Relaxed structures: Fm-3m GeTe(111) on R3m Sb2TeSe2(0001)

2 cells of GeTe(111) on 2 of Sb2TeSe2(0001), with [10-1] along [1-210]; the film is strained by −2.1% and −2.1% in the plane and +2.1% along its normal. The learned potential PET-MAD placed the film on the substrate, for up to three pairs of terminations. DFT then relaxed up to 6 Å on each side of the interface, with the rest of the substrate held and the rest of the film rigid, and the same atoms of each slab alone.

The interface (14 Ge, 12 Sb, 12 Se and 20 Te atoms), relaxed in r2SCAN+rVV10:
58
Lattice="4.1135 0 0 0 7.1247 0 0 0 67.2" pbc="T T F"
Se 0.005 2.375 7.075
Se 2.062 5.937 7.075
Sb 0.002 -0.001 8.571
Sb 2.059 3.562 8.571
Se 2.062 1.19 10.401
Se 0.006 4.752 10.401
Sb 0 2.375 12.25
Sb 2.057 5.937 12.25
Te 0 0 14.02
Te 2.057 3.562 14.02
Se 2.057 1.188 17.008
Se 0 4.75 17.008
Sb 0 2.375 18.515
Sb 2.057 5.937 18.515
Se 0 0 20.321
Se 2.057 3.562 20.321
Sb 2.057 1.188 22.169
Sb 0 4.75 22.169
Te 0 2.375 23.938
Te 2.057 5.937 23.938
Se 0 0 26.927
Se 2.057 3.562 26.927
Sb 2.057 1.188 28.433
Sb 0 4.75 28.433
Se 4.113 2.358 30.281
Se 2.056 5.928 30.266
Sb 4.112 7.115 32.074
Sb 2.055 3.551 32.176
Te 2.055 1.147 33.911
Te 4.112 4.761 33.929
Ge 4.113 2.284 36.091
Te 4.113 7.02 37.413
Te 2.056 3.574 37.462
Ge 2.056 1.058 38.983
Ge 4.113 4.629 39.449
Te 4.113 2.297 41.002
Te 2.056 5.895 40.957
Ge 2.056 3.467 42.713
Ge 4.113 7.029 42.713
Te 2.056 1.092 44.465
Te 4.113 4.655 44.465
Ge 4.113 2.28 46.218
Ge 2.056 5.842 46.218
Te 2.056 3.467 47.969
Te 4.113 7.029 47.969
Ge 2.056 1.092 49.721
Ge 4.113 4.655 49.721
Te 4.113 2.28 51.474
Te 2.056 5.842 51.474
Ge 2.056 3.467 53.226
Ge 4.113 7.029 53.226
Te 0.001 4.622 54.938
Te 2.056 1.063 55.034
Ge 4.112 2.338 56.527
Ge 2.056 5.872 57.007
Te 2.059 3.404 58.603
Te 0.005 6.986 58.568
Ge 0.002 4.642 59.998

The strained slab of Fm-3m GeTe(111) alone (14 Ge and 14 Te atoms), relaxed in r2SCAN+rVV10:
28
Lattice="4.1135 0 0 0 7.1247 0 0 0 38.4" pbc="T T F"
Ge 4.113 2.275 7.302
Te 2.056 3.55 8.649
Te 4.113 7.025 8.64
Ge 2.056 1.048 10.205
Ge 4.112 4.641 10.692
Te 4.113 2.295 12.224
Te 2.056 5.903 12.177
Ge 2.056 3.469 13.944
Ge 4.112 7.031 13.944
Te 2.056 1.094 15.696
Te 4.112 4.656 15.696
Ge 4.112 2.281 17.448
Ge 2.056 5.843 17.448
Te 2.056 3.469 19.2
Te 4.112 7.031 19.2
Ge 2.056 1.094 20.952
Ge 4.112 4.656 20.952
Te 4.112 2.281 22.704
Te 2.056 5.843 22.704
Ge 2.056 3.469 24.456
Ge 4.112 7.031 24.456
Te 0 4.624 26.168
Te 2.056 1.065 26.264
Ge 4.111 2.34 27.757
Ge 2.056 5.873 28.237
Te 2.059 3.405 29.833
Te 0.004 6.987 29.798
Ge 0.001 4.644 31.228
